Relaxed surfaces of BaPdBi (Pnma)

Miller indices refer to the conventional cell with roughly a = 8.3 Å, b = 5.0 Å, c = 8.1 Å. A slab's termination, or an adsorbate's site, needn't be the most stable one. Unless it was free, the lattice is the bulk crystal's, which may come from another functional.

A (101) slab (8 Ba, 8 Bi and 8 Pd atoms), relaxed in PBEsol:
24
Lattice="4.9896 0 0 0 11.5033 0 0 0 25.3805" pbc="T T F"
Ba 1.247 3.7 7.99
Ba 3.742 9.619 7.978
Bi 3.742 6.094 8.327
Pd 1.247 0.342 8.801
Bi 3.742 1.413 9.212
Pd 1.247 6.986 9.193
Pd 3.742 3.978 10.3
Bi 1.247 9.576 10.339
Bi 1.247 4.984 11.283
Pd 3.742 10.704 11.291
Ba 3.742 7.346 11.573
Ba 1.247 1.4 11.735
Ba 3.742 3.758 13.646
Ba 1.247 9.316 13.808
Bi 3.742 0.174 14.098
Pd 1.247 5.958 14.089
Bi 3.742 7.086 15.041
Pd 1.247 1.18 15.08
Bi 1.247 3.746 16.169
Pd 3.742 9.676 16.188
Pd 3.742 4.816 16.579
Bi 1.247 10.568 17.053
Ba 3.742 1.459 17.391
Ba 1.247 7.043 17.402

A (211) slab (16 Ba, 16 Bi and 16 Pd atoms), relaxed in PBEsol:
48
Lattice="9.4226 0 0 -4.1382 11.8363 0 0 0 26.4956" pbc="T T F"
Bi -0.192 5.883 8.091
Ba 1.911 8.746 8.349
Pd 1.77 0.025 8.599
Ba -0.036 2.523 8.625
Ba 4.214 3.033 8.65
Bi 4.503 6.576 8.828
Bi 4.545 10.834 8.756
Ba -2.168 8.688 8.94
Pd 6.784 5.119 9.242
Pd 6.616 0.698 9.295
Pd 2.091 5.535 9.66
Bi 0.021 11.495 9.764
Pd 4.579 8.736 10.779
Bi 6.808 2.859 10.932
Bi 2.04 3.526 11.567
Ba -0.728 5.777 11.608
Ba 1.274 0.075 11.708
Bi 2.094 7.685 11.665
Pd -0.115 9.465 11.666
Pd 4.271 1.744 11.757
Ba 2.821 11.258 11.945
Ba 4.842 5.587 12.116
Bi -2.631 8.605 12.645
Pd -0.48 2.634 12.793
Pd 1.976 5.631 13.703
Bi -0.011 11.496 13.851
Ba 6.077 2.678 14.38
Ba 3.959 8.843 14.551
Pd 6.647 6.521 14.739
Bi 8.825 0.579 14.831
Ba 0.222 8.19 14.787
Pd -2.527 10.636 14.83
Ba 2.224 2.488 14.888
Bi -0.544 4.738 14.928
Bi 4.11 5.406 15.563
Pd 2.202 11.365 15.717
Bi -2.663 8.606 16.731
Pd -0.595 2.73 16.835
Pd 4.302 7.567 17.201
Pd 4.134 3.146 17.254
Ba -0.474 11.413 17.556
Bi 6.416 1.688 17.668
Bi 2.236 9.267 17.739
Ba 6.705 5.232 17.846
Ba 1.532 5.741 17.871
Pd -0.274 8.24 17.896
Ba 4.869 11.356 18.147
Bi 1.688 2.381 18.405

A (210) slab (16 Ba, 16 Bi and 16 Pd atoms), relaxed in PBEsol:
48
Lattice="7.993 0 0 0 12.9623 0 0 0 27.8983" pbc="T T F"
Bi 0.728 0.038 7.997
Bi 3.269 6.519 7.997
Ba 1.643 3.526 8.164
Ba 2.354 10.007 8.164
Pd 3.075 0.609 9.358
Pd 0.921 7.09 9.358
Ba 6.251 1.786 9.832
Pd 4.599 4.8 9.772
Ba 5.738 8.267 9.832
Pd 7.39 11.281 9.772
Bi 7.271 5.165 10.421
Bi 4.719 11.646 10.421
Bi 3.222 2.73 11.12
Bi 0.775 9.212 11.12
Ba 2.604 6.215 11.562
Ba 1.393 12.696 11.562
Pd 0.615 3.31 11.994
Pd 3.382 9.791 11.994
Pd 4.664 0.648 12.521
Pd 7.326 7.13 12.521
Ba 5.476 4.478 13.309
Ba 6.513 10.959 13.309
Bi 7.177 1.531 13.594
Bi 4.812 8.012 13.594
Bi 0.816 5.187 14.304
Bi 3.181 11.669 14.304
Ba 2.517 2.24 14.59
Ba 1.48 8.721 14.59
Pd 3.329 6.07 15.378
Pd 0.667 12.551 15.378
Pd 7.378 3.409 15.904
Pd 4.611 9.89 15.904
Ba 5.389 0.503 16.336
Ba 6.6 6.984 16.336
Bi 4.771 3.988 16.779
Bi 7.218 10.469 16.779
Bi 0.722 1.553 17.478
Bi 3.274 8.034 17.478
Pd 3.394 1.918 18.127
Ba 1.742 4.932 18.067
Pd 0.603 8.399 18.127
Ba 2.255 11.413 18.067
Pd 4.918 6.11 18.541
Pd 7.072 12.591 18.541
Ba 6.35 3.192 19.734
Ba 5.639 9.674 19.734
Bi 4.724 0.199 19.902
Bi 7.265 6.681 19.902

A (010) slab (12 Ba, 12 Bi and 12 Pd atoms), relaxed in PBEsol:
36
Lattice="7.993 0 0 0 8.2727 0 0 0 28.274" pbc="T T F"
Ba 5.259 0.196 7.792
Bi 0.664 1.212 7.823
Ba 6.73 4.332 7.792
Bi 3.333 5.349 7.823
Pd 3.043 2.579 8.24
Pd 0.953 6.716 8.24
Pd 7.295 1.45 10.308
Pd 4.695 5.587 10.308
Bi 4.818 2.735 10.371
Bi 7.172 6.871 10.371
Ba 1.449 3.972 10.475
Ba 2.548 8.108 10.475
Ba 5.501 0.175 12.941
Bi 0.709 1.466 12.877
Pd 3.343 2.633 12.862
Ba 6.489 4.311 12.941
Bi 3.287 5.603 12.877
Pd 0.654 6.769 12.862
Ba 1.504 3.961 15.333
Ba 2.492 8.098 15.333
Pd 7.339 1.503 15.412
Bi 4.706 2.67 15.397
Pd 4.65 5.64 15.412
Bi 7.284 6.807 15.397
Ba 5.445 0.165 17.799
Ba 6.544 4.301 17.799
Bi 0.821 1.401 17.903
Bi 3.175 5.538 17.903
Pd 3.299 2.686 17.966
Pd 0.698 6.822 17.966
Pd 7.04 1.557 20.034
Pd 4.95 5.694 20.034
Bi 4.66 2.924 20.451
Ba 1.263 3.941 20.482
Bi 7.329 7.06 20.451
Ba 2.734 8.077 20.482
